Relaxed structures from a DFT study of CF3CCHC(CF3)O adsorbed on Al-terminated θ-CuAl2(001)

They can include metastable forms and reference structures, such as a clean host or a free molecule. Learned potentials proposed many of the starting structures, and made any amorphous part.

A slab (Al80C5Cu30F6HO), relaxed in rev-vdW-DF2 with the first 60 atoms held:
123
Lattice="13.5152 0 0 0 13.5152 0 0 0 25" pbc="T T F"
Al 2.275 0.068 6
Al 5.474 0.428 6
Al 13.447 2.275 6
Al 3.131 2.635 6
Al 7.681 2.771 6
Al 10.88 3.131 6
Al 5.338 4.978 6
Al 8.537 5.338 6
Al 13.087 5.474 6
Al 2.771 5.834 6
Al 10.744 7.681 6
Al 0.428 8.041 6
Al 4.978 8.177 6
Al 8.177 8.537 6
Al 2.635 10.384 6
Al 5.834 10.744 6
Al 10.384 10.88 6
Al 0.068 11.24 6
Al 8.041 13.087 6
Al 11.24 13.447 6
Cu 0 0 7.218
Cu 9.461 1.352 7.218
Cu 5.406 2.703 7.218
Cu 1.352 4.055 7.218
Cu 10.812 5.406 7.218
Cu 6.758 6.758 7.218
Cu 2.703 8.109 7.218
Cu 12.164 9.461 7.218
Cu 8.109 10.812 7.218
Cu 4.055 12.164 7.218
Al 3.987 0.924 8.435
Al 7.186 1.284 8.435
Al 11.736 1.419 8.435
Al 1.419 1.779 8.435
Al 9.393 3.627 8.435
Al 12.591 3.987 8.435
Al 3.627 4.122 8.435
Al 6.826 4.482 8.435
Al 1.284 6.33 8.435
Al 4.482 6.69 8.435
Al 9.033 6.826 8.435
Al 12.232 7.186 8.435
Al 6.69 9.033 8.435
Al 9.889 9.393 8.435
Al 0.924 9.529 8.435
Al 4.122 9.889 8.435
Al 12.096 11.736 8.435
Al 1.779 12.096 8.435
Al 6.33 12.232 8.435
Al 9.529 12.591 8.435
Cu 0 0 9.653
Cu 9.461 1.352 9.653
Cu 5.406 2.703 9.653
Cu 1.352 4.055 9.653
Cu 10.812 5.406 9.653
Cu 6.758 6.758 9.653
Cu 2.703 8.109 9.653
Cu 12.164 9.461 9.653
Cu 8.109 10.812 9.653
Cu 4.055 12.164 9.653
Al 5.283 5.002 10.72
Al 2.29 0.078 10.816
Al 5.499 0.44 10.79
Al 13.423 2.28 10.816
Al 3.123 2.609 10.811
Al 10.885 3.124 10.786
Al 13.067 5.484 10.83
Al 2.754 5.843 10.824
Al 10.706 7.675 10.794
Al 0.403 8.019 10.816
Al 4.994 8.23 10.784
Al 8.194 8.526 10.809
Al 2.633 10.399 10.821
Al 10.37 10.868 10.839
Al 0.077 11.235 10.824
Al 8.02 13.106 10.775
Al 11.228 13.398 10.778
Al 7.686 2.78 10.892
Al 8.515 5.307 10.928
Al 5.846 10.774 10.871
Cu 9.469 1.323 12.044
Cu 5.421 2.697 12.127
Cu 1.325 4.058 12.146
Cu 10.758 5.388 12.144
Cu 6.784 6.768 12.116
Cu 2.68 8.118 12.127
Cu 12.142 9.461 12.128
Cu 8.096 10.841 12.149
Cu 4.108 12.178 12.15
Cu 13.513 13.506 12.13
Al 3.6 4.188 13.048
Al 3.985 0.93 13.11
Al 11.718 1.424 13.059
Al 1.488 1.749 13.078
Al 12.537 3.918 13.09
Al 1.149 6.376 13.082
Al 4.462 6.717 13.055
Al 12.161 7.19 13.123
Al 6.669 9.045 13.092
Al 9.822 9.221 13.052
Al 0.92 9.596 13.075
Al 4.186 9.864 13.088
Al 11.994 11.762 13.074
Al 1.801 12.065 13.089
Al 6.461 12.604 13.055
Al 9.517 12.627 13.104
Al 9.494 3.53 13.172
Al 6.362 4.642 13.211
Al 7.359 1.626 13.436
Al 9.008 6.726 13.364
C 8.214 3.062 14.698
O 8.633 6.073 15.046
C 7.24 4.118 15.187
C 7.608 5.43 15.502
F 9.726 1.436 15.611
H 6.372 3.753 15.752
C 8.886 2.483 15.907
F 6.583 7.529 16.045
C 6.743 6.251 16.473
F 9.653 3.385 16.601
F 5.509 5.726 16.655
F 7.995 1.986 16.828
F 7.354 6.302 17.678

A slab (Al80C5Cu30F6HO), relaxed in rev-vdW-DF2 with the first 60 atoms held:
123
Lattice="13.5152 0 0 0 13.5152 0 0 0 25" pbc="T T F"
Al 2.275 0.068 6
Al 5.474 0.428 6
Al 13.447 2.275 6
Al 3.131 2.635 6
Al 7.681 2.771 6
Al 10.88 3.131 6
Al 5.338 4.978 6
Al 8.537 5.338 6
Al 13.087 5.474 6
Al 2.771 5.834 6
Al 10.744 7.681 6
Al 0.428 8.041 6
Al 4.978 8.177 6
Al 8.177 8.537 6
Al 2.635 10.384 6
Al 5.834 10.744 6
Al 10.384 10.88 6
Al 0.068 11.24 6
Al 8.041 13.087 6
Al 11.24 13.447 6
Cu 0 0 7.218
Cu 9.461 1.352 7.218
Cu 5.406 2.703 7.218
Cu 1.352 4.055 7.218
Cu 10.812 5.406 7.218
Cu 6.758 6.758 7.218
Cu 2.703 8.109 7.218
Cu 12.164 9.461 7.218
Cu 8.109 10.812 7.218
Cu 4.055 12.164 7.218
Al 3.987 0.924 8.435
Al 7.186 1.284 8.435
Al 11.736 1.419 8.435
Al 1.419 1.779 8.435
Al 9.393 3.627 8.435
Al 12.591 3.987 8.435
Al 3.627 4.122 8.435
Al 6.826 4.482 8.435
Al 1.284 6.33 8.435
Al 4.482 6.69 8.435
Al 9.033 6.826 8.435
Al 12.232 7.186 8.435
Al 6.69 9.033 8.435
Al 9.889 9.393 8.435
Al 0.924 9.529 8.435
Al 4.122 9.889 8.435
Al 12.096 11.736 8.435
Al 1.779 12.096 8.435
Al 6.33 12.232 8.435
Al 9.529 12.591 8.435
Cu 0 0 9.653
Cu 9.461 1.352 9.653
Cu 5.406 2.703 9.653
Cu 1.352 4.055 9.653
Cu 10.812 5.406 9.653
Cu 6.758 6.758 9.653
Cu 2.703 8.109 9.653
Cu 12.164 9.461 9.653
Cu 8.109 10.812 9.653
Cu 4.055 12.164 9.653
Al 3.086 2.568 10.743
Al 0.407 7.983 10.745
Al 5.479 0.415 10.814
Al 7.696 2.794 10.802
Al 10.944 3.11 10.782
Al 5.321 4.982 10.813
Al 8.535 5.328 10.813
Al 13.086 5.469 10.804
Al 2.793 5.821 10.803
Al 10.725 7.696 10.803
Al 4.982 8.189 10.817
Al 8.191 8.532 10.805
Al 2.61 10.411 10.829
Al 5.819 10.734 10.804
Al 10.391 10.916 10.792
Al 0.096 11.256 10.838
Al 8.017 13.098 10.795
Al 11.255 13.448 10.812
Al 2.244 0.008 10.884
Al 13.498 2.237 10.901
Cu 9.458 1.357 12.109
Cu 5.428 2.714 12.103
Cu 1.343 4.044 12.116
Cu 10.811 5.426 12.117
Cu 6.756 6.75 12.126
Cu 2.715 8.122 12.126
Cu 12.163 9.485 12.107
Cu 8.105 10.814 12.108
Cu 4.015 12.178 12.159
Cu 0.077 13.5 12.231
Al 3.834 1.074 12.949
Al 0.928 9.56 12.938
Al 11.972 11.792 13.046
Al 7.168 1.227 13.068
Al 11.727 1.458 13.082
Al 9.384 3.635 13.069
Al 12.55 3.957 13.076
Al 3.618 4.114 13.07
Al 6.892 4.463 13.078
Al 1.25 6.34 13.067
Al 4.46 6.604 13.078
Al 9.052 6.902 13.071
Al 12.295 7.191 13.055
Al 6.691 9.029 13.097
Al 9.887 9.386 13.078
Al 4.231 9.882 13.058
Al 6.333 12.26 13.084
Al 9.498 12.607 13.102
Al 1.314 1.907 13.453
Al 2.023 12.529 13.664
O 1.221 10.756 14.308
F 0.952 2.171 15.093
C 2.368 12.762 15.64
C 1.138 10.72 15.688
F 3.817 1.132 15.813
F 0.93 8.371 15.867
F 12.602 9.54 15.905
C 3.086 0.139 16.331
C 0.403 9.568 16.284
C 1.699 11.722 16.391
H 1.645 11.714 17.48
F 0.437 9.582 17.627
F 3.221 0.183 17.659

A slab (Al80C5Cu30F6HO), relaxed in rev-vdW-DF2 with the first 60 atoms held:
123
Lattice="13.5152 0 0 0 13.5152 0 0 0 25" pbc="T T F"
Al 2.275 0.068 6
Al 5.474 0.428 6
Al 13.447 2.275 6
Al 3.131 2.635 6
Al 7.681 2.771 6
Al 10.88 3.131 6
Al 5.338 4.978 6
Al 8.537 5.338 6
Al 13.087 5.474 6
Al 2.771 5.834 6
Al 10.744 7.681 6
Al 0.428 8.041 6
Al 4.978 8.177 6
Al 8.177 8.537 6
Al 2.635 10.384 6
Al 5.834 10.744 6
Al 10.384 10.88 6
Al 0.068 11.24 6
Al 8.041 13.087 6
Al 11.24 13.447 6
Cu 0 0 7.218
Cu 9.461 1.352 7.218
Cu 5.406 2.703 7.218
Cu 1.352 4.055 7.218
Cu 10.812 5.406 7.218
Cu 6.758 6.758 7.218
Cu 2.703 8.109 7.218
Cu 12.164 9.461 7.218
Cu 8.109 10.812 7.218
Cu 4.055 12.164 7.218
Al 3.987 0.924 8.435
Al 7.186 1.284 8.435
Al 11.736 1.419 8.435
Al 1.419 1.779 8.435
Al 9.393 3.627 8.435
Al 12.591 3.987 8.435
Al 3.627 4.122 8.435
Al 6.826 4.482 8.435
Al 1.284 6.33 8.435
Al 4.482 6.69 8.435
Al 9.033 6.826 8.435
Al 12.232 7.186 8.435
Al 6.69 9.033 8.435
Al 9.889 9.393 8.435
Al 0.924 9.529 8.435
Al 4.122 9.889 8.435
Al 12.096 11.736 8.435
Al 1.779 12.096 8.435
Al 6.33 12.232 8.435
Al 9.529 12.591 8.435
Cu 0 0 9.653
Cu 9.461 1.352 9.653
Cu 5.406 2.703 9.653
Cu 1.352 4.055 9.653
Cu 10.812 5.406 9.653
Cu 6.758 6.758 9.653
Cu 2.703 8.109 9.653
Cu 12.164 9.461 9.653
Cu 8.109 10.812 9.653
Cu 4.055 12.164 9.653
Al 2.27 0.104 10.783
Al 5.504 0.428 10.814
Al 13.418 2.278 10.799
Al 3.124 2.627 10.811
Al 7.7 2.801 10.795
Al 10.889 3.13 10.807
Al 5.332 4.988 10.823
Al 13.086 5.495 10.806
Al 2.782 5.832 10.827
Al 10.725 7.71 10.796
Al 0.421 8.026 10.806
Al 4.985 8.182 10.813
Al 8.201 8.55 10.792
Al 2.558 10.403 10.802
Al 5.827 10.708 10.787
Al 10.387 10.893 10.839
Al 8.056 13.089 10.793
Al 8.539 5.347 10.851
Al 13.487 11.277 10.897
Al 11.22 13.388 10.873
Cu 9.478 1.312 12.144
Cu 5.394 2.708 12.128
Cu 1.342 4.057 12.127
Cu 10.785 5.437 12.13
Cu 6.79 6.76 12.138
Cu 2.706 8.107 12.136
Cu 12.185 9.457 12.092
Cu 8.119 10.843 12.097
Cu 4.047 12.165 12.118
Cu 13.463 13.48 12.138
Al 3.893 0.952 13.074
Al 7.152 1.307 13.084
Al 11.758 1.512 13.064
Al 1.406 1.76 13.073
Al 9.393 3.619 13.106
Al 12.569 3.99 13.091
Al 3.63 4.181 13.084
Al 6.907 4.449 13.078
Al 1.181 6.359 13.068
Al 4.495 6.652 13.091
Al 9.11 7.094 13.054
Al 12.208 7.206 13.108
Al 6.705 9.043 13.087
Al 0.956 9.55 13.095
Al 4.209 9.862 13.06
Al 1.786 12.07 13.051
Al 6.297 12.269 13.052
Al 9.967 9.604 13.229
Al 8.986 12.776 13.42
Al 12.501 11.452 13.696
O 10.732 10.891 14.361
C 10.048 11.965 15.057
C 12.382 12.65 15.303
F 0.023 1.208 15.731
F 8.276 10.469 15.685
C 11.091 12.823 15.672
F 1.166 12.86 15.867
C 13.429 13.384 16.065
C 9.169 11.389 16.158
H 10.763 0.009 16.449
F 8.455 12.376 16.756
F 9.876 10.753 17.127
F 13.225 13.367 17.408

A slab (Al80C5Cu30F6HO), relaxed in rev-vdW-DF2 with the first 60 atoms held:
123
Lattice="13.5152 0 0 0 13.5152 0 0 0 25" pbc="T T F"
Al 2.275 0.068 6
Al 5.474 0.428 6
Al 13.447 2.275 6
Al 3.131 2.635 6
Al 7.681 2.771 6
Al 10.88 3.131 6
Al 5.338 4.978 6
Al 8.537 5.338 6
Al 13.087 5.474 6
Al 2.771 5.834 6
Al 10.744 7.681 6
Al 0.428 8.041 6
Al 4.978 8.177 6
Al 8.177 8.537 6
Al 2.635 10.384 6
Al 5.834 10.744 6
Al 10.384 10.88 6
Al 0.068 11.24 6
Al 8.041 13.087 6
Al 11.24 13.447 6
Cu 0 0 7.218
Cu 9.461 1.352 7.218
Cu 5.406 2.703 7.218
Cu 1.352 4.055 7.218
Cu 10.812 5.406 7.218
Cu 6.758 6.758 7.218
Cu 2.703 8.109 7.218
Cu 12.164 9.461 7.218
Cu 8.109 10.812 7.218
Cu 4.055 12.164 7.218
Al 3.987 0.924 8.435
Al 7.186 1.284 8.435
Al 11.736 1.419 8.435
Al 1.419 1.779 8.435
Al 9.393 3.627 8.435
Al 12.591 3.987 8.435
Al 3.627 4.122 8.435
Al 6.826 4.482 8.435
Al 1.284 6.33 8.435
Al 4.482 6.69 8.435
Al 9.033 6.826 8.435
Al 12.232 7.186 8.435
Al 6.69 9.033 8.435
Al 9.889 9.393 8.435
Al 0.924 9.529 8.435
Al 4.122 9.889 8.435
Al 12.096 11.736 8.435
Al 1.779 12.096 8.435
Al 6.33 12.232 8.435
Al 9.529 12.591 8.435
Cu 0 0 9.653
Cu 9.461 1.352 9.653
Cu 5.406 2.703 9.653
Cu 1.352 4.055 9.653
Cu 10.812 5.406 9.653
Cu 6.758 6.758 9.653
Cu 2.703 8.109 9.653
Cu 12.164 9.461 9.653
Cu 8.109 10.812 9.653
Cu 4.055 12.164 9.653
Al 2.281 0.095 10.793
Al 5.473 0.433 10.823
Al 13.411 2.256 10.794
Al 3.12 2.629 10.816
Al 7.688 2.82 10.789
Al 10.893 3.115 10.782
Al 5.327 4.987 10.82
Al 8.552 5.354 10.845
Al 2.773 5.823 10.824
Al 10.737 7.702 10.794
Al 0.408 8.002 10.791
Al 5.004 8.199 10.812
Al 8.224 8.551 10.786
Al 2.62 10.382 10.821
Al 5.853 10.728 10.821
Al 0.067 11.232 10.789
Al 8 13.105 10.752
Al 11.227 13.41 10.828
Al 13.074 5.457 10.867
Al 10.409 10.895 10.919
Cu 9.438 1.372 12.057
Cu 5.4 2.714 12.133
Cu 10.82 5.388 12.147
Cu 6.791 6.763 12.127
Cu 2.734 8.095 12.127
Cu 12.158 9.48 12.133
Cu 8.173 10.84 12.143
Cu 4.086 12.151 12.138
Cu 13.487 13.475 12.115
Cu 1.295 4.041 12.154
Al 9.124 7.057 13.012
Al 1.827 12.047 13.044
Al 3.926 0.941 13.087
Al 7.183 1.272 13.071
Al 1.436 1.748 13.062
Al 9.397 3.603 13.11
Al 12.46 3.651 13.055
Al 3.608 4.172 13.083
Al 6.916 4.458 13.075
Al 1.194 6.364 13.079
Al 4.506 6.634 13.081
Al 12.217 7.197 13.113
Al 6.776 9.033 13.122
Al 0.972 9.471 13.083
Al 4.273 9.835 13.072
Al 6.38 12.285 13.093
Al 9.44 12.699 13.118
Al 11.586 1.106 13.3
Al 9.983 9.561 13.392
Al 12.696 11.501 13.438
O 10.748 13.169 14.381
C 11.623 12.176 15.085
C 10.1 10.154 15.318
F 13.072 0.53 15.542
C 10.817 11.168 15.844
F 7.988 9.272 15.96
C 12.417 12.978 16.106
F 9.757 8.018 16.291
C 9.326 9.318 16.294
F 13.354 12.2 16.697
H 10.81 11.306 16.931
F 11.653 13.513 17.095
F 9.364 9.722 17.589
